Relaxed point defects in Hg2CuGaS4 (I-42m)

Each is one defect in a periodic cell, named by the atoms that it adds and removes. Nearby atoms may have rearranged, and its site needn't be the most stable one. Unless it was free, the lattice is the bulk crystal's, which may come from another functional.

One Cu vacancy (Cu7Ga8Hg16S32), relaxed in r2SCAN:
63
Lattice="-11.0837 0 0 0 -11.0837 0 16.6256 16.6256 11.4889" pbc="T T T"
Ga -8.283 -8.283 0.027
Cu 0 -5.542 0
Ga -2.801 -2.801 0.027
Cu -5.542 0 0
S -1.404 -6.922 1.228
S 1.404 -4.162 1.228
S -6.922 -1.404 1.228
S -1.411 -1.411 1.159
S -4.162 1.404 1.228
S 1.411 1.411 1.159
S -6.904 -6.904 1.25
S -4.18 -4.18 1.25
Hg -0.05 -2.715 2.806
Hg -2.715 -0.05 2.806
Hg 2.715 0.05 2.806
Hg 0.05 2.715 2.806
Hg -2.752 -5.544 2.887
Hg 2.752 -5.54 2.887
Hg -5.544 -2.752 2.887
Hg -5.54 2.752 2.887
S 4.167 -4.167 4.529
S -1.368 -4.147 4.512
S -4.147 -1.368 4.512
S 1.387 -1.387 4.483
S -1.387 1.387 4.483
S 4.147 1.368 4.512
S 1.368 4.147 4.512
S -4.167 4.167 4.529
Cu 2.769 -2.769 5.736
Ga 0 0 5.707
Ga 5.542 0 5.742
Cu -2.769 2.769 5.736
Cu 2.772 2.772 5.748
Ga 0 5.542 5.742
Cu 8.311 8.311 5.748
Ga 5.542 5.542 5.778
S 1.375 1.375 6.956
S 6.91 1.395 6.972
S 4.155 4.155 7.002
S 9.689 4.174 6.972
S 1.395 6.91 6.972
S 6.929 6.929 7.002
S 4.174 9.689 6.972
S 9.709 9.709 6.956
Hg 11.088 2.792 8.597
Hg 11.079 8.291 8.597
Hg 2.792 11.088 8.597
Hg 8.291 11.079 8.597
Hg 5.593 2.827 8.679
Hg 8.257 5.491 8.679
Hg 2.827 5.593 8.679
Hg 5.491 8.257 8.679
S 12.446 9.721 10.232
S 9.721 12.446 10.232
S 6.953 4.13 10.326
S 12.464 4.138 10.257
S 9.704 6.945 10.257
S 4.13 6.953 10.326
S 6.945 9.704 10.257
S 4.138 12.464 10.257
Ga 13.824 8.343 11.457
Cu 11.084 11.084 11.483
Ga 8.343 13.824 11.457
